Relaxed structures: In0.375Ga0.625As0.6875Sb0.3125/Al0.6875Ga0.3125Sb on InAs(001)

Each layer is strained to the substrate's lattice, and an alloy is one quasirandom cell.

Bulk In0.375Ga0.625As0.6875Sb0.3125, strained in its (001) plane (11 As, 10 Ga, 6 In and 5 Sb atoms), relaxed in r2SCAN+rVV10:
32
Lattice="8.6069 0 0 0 8.6069 0 0 0 11.6523" pbc="T T T"
Ga 4.312 4.337 0.528
Ga 0 4.461 0.55
Ga 4.385 8.557 0.616
In 8.514 8.467 0.654
Sb 2.149 4.422 2.05
Sb 6.464 4.403 2.052
Sb 2.247 8.499 2.164
As 6.345 8.469 2.159
In 6.504 2.075 3.59
In 2.076 2.191 3.682
Ga 6.411 6.488 3.677
Ga 2.192 6.424 3.759
As 8.592 6.47 5.015
As 4.317 6.363 5.113
As 8.571 2.135 5.199
Sb 4.317 2.245 5.282
In 8.59 4.35 6.635
Ga 4.319 4.45 6.686
In 4.305 8.465 6.699
In 0.001 8.558 6.663
As 2.264 4.351 8.093
As 6.344 4.354 8.096
As 2.16 8.574 8.201
As 6.452 8.574 8.2
Ga 2.286 2.17 9.433
Ga 6.338 2.186 9.411
Ga 2.188 6.444 9.496
Ga 6.428 6.432 9.479
As 8.598 6.381 10.716
Sb 8.602 2.238 10.799
As 4.324 6.465 10.847
As 4.329 2.137 10.892

A superlattice of the two layers (18 Al, 15 As, 21 Ga, 9 In and 33 Sb atoms), relaxed in r2SCAN:
96
Lattice="8.6069 0 0 0 8.6069 0 0 0 36.1017" pbc="T T T"
Ga 0 4.37 0.531
Ga 4.309 4.325 0.592
Ga 4.411 8.548 0.705
In 8.514 8.535 0.7
Sb 2.128 4.405 2.074
Sb 6.483 4.392 2.075
Sb 2.248 8.496 2.211
As 6.367 8.469 2.226
In 6.501 2.083 3.642
In 2.071 2.187 3.727
Ga 6.434 6.475 3.712
Ga 2.17 6.411 3.783
As 4.314 6.357 5.121
As 8.594 6.464 5.063
As 8.57 2.132 5.243
Sb 4.311 2.251 5.319
In 8.589 4.346 6.672
Ga 4.316 4.459 6.709
In 4.303 8.46 6.713
In 0.001 8.555 6.702
As 2.267 4.352 8.114
As 6.337 4.356 8.117
As 2.165 8.573 8.225
As 6.444 8.572 8.224
Ga 6.33 2.189 9.429
Ga 2.287 2.175 9.452
Ga 2.189 6.44 9.512
Ga 6.421 6.428 9.499
As 8.596 6.373 10.72
Sb 8.598 2.257 10.807
As 4.325 2.144 10.912
As 4.319 6.464 10.868
Ga 4.31 4.341 12.204
Ga 8.606 4.472 12.228
In 8.513 8.472 12.276
Ga 4.382 8.562 12.275
Sb 2.151 4.431 13.733
Sb 6.458 4.416 13.73
Sb 2.228 8.502 13.797
As 6.361 8.474 13.785
In 6.513 2.062 15.226
In 2.054 2.176 15.329
Ga 6.412 6.525 15.328
Ga 2.184 6.455 15.418
As 8.583 6.479 16.7
As 4.319 6.477 16.771
As 8.56 2.14 16.881
Sb 4.316 2.156 16.905
Al 8.575 4.349 18.082
Al 8.599 8.571 18.115
Al 4.326 4.459 18.222
Ga 4.301 8.489 18.239
Sb 2.112 4.347 19.672
Sb 6.489 4.349 19.724
Sb 2.122 8.568 19.713
Sb 6.475 8.569 19.72
Al 2.149 2.166 21.205
Al 6.455 2.156 21.224
Al 2.121 6.444 21.287
Al 6.48 6.458 21.305
Sb 0.003 2.155 22.78
Sb 4.298 2.164 22.779
Sb 4.298 6.446 22.808
Sb 0 6.458 22.86
Al 4.303 0.006 24.341
Ga 4.305 4.301 24.347
Al 0.001 0.02 24.362
Al 0 4.288 24.364
Sb 6.452 0.005 25.901
Sb 2.166 4.305 25.892
Sb 6.443 4.298 25.9
Sb 2.156 8.604 25.893
Al 2.155 2.147 27.429
Ga 6.45 2.151 27.435
Ga 2.158 6.456 27.428
Ga 6.453 6.454 27.434
Sb 4.307 2.138 28.961
Sb 8.603 2.157 28.965
Sb 0.006 6.445 28.969
Sb 4.302 6.46 28.97
Al 0.001 0.003 30.507
Ga 4.308 0.005 30.5
Al 0.014 4.294 30.533
Al 4.297 4.287 30.495
Sb 2.168 0.013 32.048
Sb 6.446 0.011 32.048
Sb 6.437 4.279 32.039
Sb 2.181 4.275 32.088
Al 6.442 2.152 33.626
Al 6.426 6.442 33.551
Al 2.196 6.467 33.586
Al 2.183 2.124 33.667
Sb 8.598 6.415 35.023
Sb 8.598 2.193 35.162
Sb 4.33 6.469 35.164
Sb 4.334 2.108 35.25
